Relaxed surfaces of PrRh2Si2 (I4/mmm)

Miller indices refer to the conventional cell with roughly a = 4.1 Å, c = 10.2 Å. A slab's termination, or an adsorbate's site, needn't be the most stable one. Unless it was free, the lattice is the bulk crystal's, which may come from another functional.

A (001) slab (3 Pr, 6 Rh and 6 Si atoms), relaxed in r2SCAN with the first 5 atoms held:
15
Lattice="4.1003 0 0 0 4.1003 0 0 0 29.5911" pbc="T T F"
Si 2.05 2.05 12.891
Rh 2.05 0 14.145
Rh 0 2.05 14.145
Si 0 0 15.4
Pr 2.05 2.05 16.701
Si 0 0 7.958
Rh 2.05 0 9.077
Rh 0 2.05 9.077
Si 2.05 2.05 10.273
Pr 0 0 11.617
Si 0 0 17.944
Rh 2.05 0 19.248
Rh 0 2.05 19.248
Si 2.05 2.05 20.521
Pr 0 0 21.624

A (001) slab (6 Pr, 12 Rh and 12 Si atoms), relaxed in r2SCAN:
30
Lattice="4.1003 0 0 0 8.2006 0 0 0 30.8916" pbc="T T F"
Pr 0 8.199 8.05
Si 2.05 2.061 9.108
Si 2.05 6.142 9.117
Rh 0 2.047 10.341
Rh 2.05 4.099 10.336
Rh 0 6.155 10.348
Rh 2.05 0.003 10.384
Si 0 0.005 11.614
Si 0 4.097 11.557
Pr 2.05 2.049 12.922
Pr 2.05 6.154 12.914
Si 0 0 14.181
Si 0 4.101 14.183
Rh 0 2.05 15.449
Rh 2.05 4.101 15.442
Rh 0 6.152 15.444
Rh 2.05 8.199 15.448
Si 2.05 2.049 16.709
Si 2.05 6.151 16.71
Pr 0 4.102 17.97
Pr 0 8.197 17.978
Si 2.05 2.053 19.334
Si 2.05 6.145 19.278
Rh 0 6.147 20.507
Rh 2.05 8.196 20.543
Rh 0 2.051 20.555
Rh 2.05 4.103 20.55
Si 0 0.008 21.775
Si 0 4.09 21.783
Pr 2.05 6.152 22.841

A (103) slab (6 Pr, 12 Rh and 12 Si atoms), relaxed in r2SCAN:
30
Lattice="4.1003 0 0 -2.0501 7.9966 0 0 0 29.9725" pbc="T T F"
Rh 2.05 1.733 8.06
Si 0 7.366 8.205
Pr 2.05 4.992 8.387
Si 0 2.522 8.734
Rh 0 0.077 9.129
Rh 0 6.497 10.455
Si 0 4.124 10.715
Pr 2.05 1.743 11.039
Si 2.05 7.29 11.373
Rh 2.05 4.9 11.696
Rh 0 3.332 13.027
Si 0 0.955 13.37
Pr 0 6.533 13.678
Si 2.05 4.124 13.97
Rh 2.05 1.749 14.333
Rh 0 0.165 15.64
Si 2.05 5.787 16.003
Pr 0 3.377 16.294
Si 2.05 0.959 16.603
Rh 0 6.579 16.945
Rh 2.05 5.011 18.276
Si 2.05 2.621 18.599
Pr 0 0.171 18.933
Si 0 5.787 19.258
Rh 0 3.413 19.518
Rh 2.05 1.837 20.843
Si 0 7.389 21.239
Pr 2.05 4.918 21.586
Si 0 2.545 21.768
Rh 0 0.182 21.912

A (105) slab (12 Pr, 24 Rh and 24 Si atoms), relaxed in r2SCAN:
60
Lattice="4.1003 0 0 0 22.908 0 0 0 26.5368" pbc="T T F"
Pr 0 0.164 7.993
Si 2.05 2.471 8.141
Si 0 13.954 8.231
Rh 2.05 4.808 8.527
Rh 0 16.257 8.457
Rh 0 2.947 9.209
Rh 2.05 14.416 9.198
Si 2.05 16.867 9.291
Si 0 5.417 9.368
Pr 2.05 7.868 9.585
Pr 0 19.28 9.63
Si 2.05 21.636 9.841
Si 0 10.204 9.917
Rh 2.05 1.119 10.15
Rh 0 12.564 10.101
Rh 2.05 10.732 10.999
Rh 0 22.198 11.01
Si 0 1.688 11.244
Si 2.05 13.11 11.163
Pr 2.05 4.147 11.428
Pr 0 15.622 11.416
Si 0 6.53 11.671
Si 2.05 18 11.676
Rh 0 8.906 11.921
Rh 2.05 20.381 11.912
Rh 2.05 7.078 12.778
Rh 0 18.537 12.793
Si 2.05 9.468 13.016
Si 0 20.926 13.044
Pr 2.05 0.417 13.259
Pr 0 11.928 13.278
Si 0 2.877 13.52
Si 2.05 14.327 13.493
Rh 2.05 16.716 13.744
Rh 0 5.267 13.759
Rh 2.05 3.439 14.616
Rh 0 14.872 14.625
Si 2.05 5.815 14.866
Si 0 17.253 14.86
Pr 0 8.198 15.109
Pr 2.05 19.631 15.121
Si 2.05 10.656 15.293
Si 0 22.143 15.373
Rh 0 1.613 15.537
Rh 2.05 13.055 15.527
Rh 0 11.226 16.387
Rh 2.05 22.689 16.436
Si 2.05 2.141 16.62
Si 0 13.617 16.696
Pr 2.05 15.973 16.906
Pr 0 4.477 16.951
Si 2.05 6.927 17.168
Si 0 18.386 17.246
Rh 2.05 9.398 17.328
Rh 0 20.837 17.339
Rh 0 7.537 18.01
Rh 2.05 18.996 18.079
Si 2.05 21.299 18.306
Si 0 9.874 18.396
Pr 2.05 12.181 18.544

A (104) slab (10 Pr, 20 Rh and 20 Si atoms), relaxed in r2SCAN with the first 15 atoms held:
50
Lattice="4.1003 0 0 0 19.3253 0 0 0 26.4031" pbc="T T F"
Rh 2.05 4.054 12.117
Si 2.05 6.458 12.098
Pr 0 8.886 12.117
Si 2.05 11.314 12.137
Rh 2.05 13.717 12.117
Rh 0 2.314 13.202
Rh 0 11.977 13.202
Si 0 14.381 13.182
Pr 2.05 16.808 13.202
Si 0 19.236 13.221
Rh 2.05 0.575 14.286
Si 2.05 2.978 14.266
Pr 0 5.406 14.286
Si 2.05 7.834 14.305
Rh 2.05 10.237 14.286
Si 2.05 18.369 7.905
Pr 0 16.057 7.97
Rh 2.05 1.406 8.077
Pr 2.05 4.565 8.84
Si 0 2.091 8.857
Rh 0 18.937 8.928
Si 0 6.932 8.981
Rh 0 9.282 9.138
Si 2.05 9.975 9.901
Si 2.05 14.783 9.94
Rh 2.05 7.517 9.984
Pr 0 12.416 9.962
Rh 2.05 17.194 10.026
Pr 2.05 1.007 11.025
Si 0 3.408 11.037
Rh 0 15.449 11.047
Rh 0 5.789 11.089
Si 0 17.861 11.068
Rh 0 8.5 15.317
Si 0 10.886 15.369
Pr 2.05 13.273 15.369
Si 0 15.789 15.412
Rh 0 18.17 15.362
Rh 2.05 6.759 16.414
Rh 2.05 16.418 16.429
Si 2.05 18.789 16.396
Pr 0 1.831 16.474
Si 2.05 4.298 16.467
Rh 0 4.977 17.249
Si 0 7.335 17.415
Rh 0 14.646 17.483
Pr 2.05 9.72 17.555
Si 0 12.195 17.555
Rh 2.05 12.85 18.362
Si 2.05 15.175 18.408
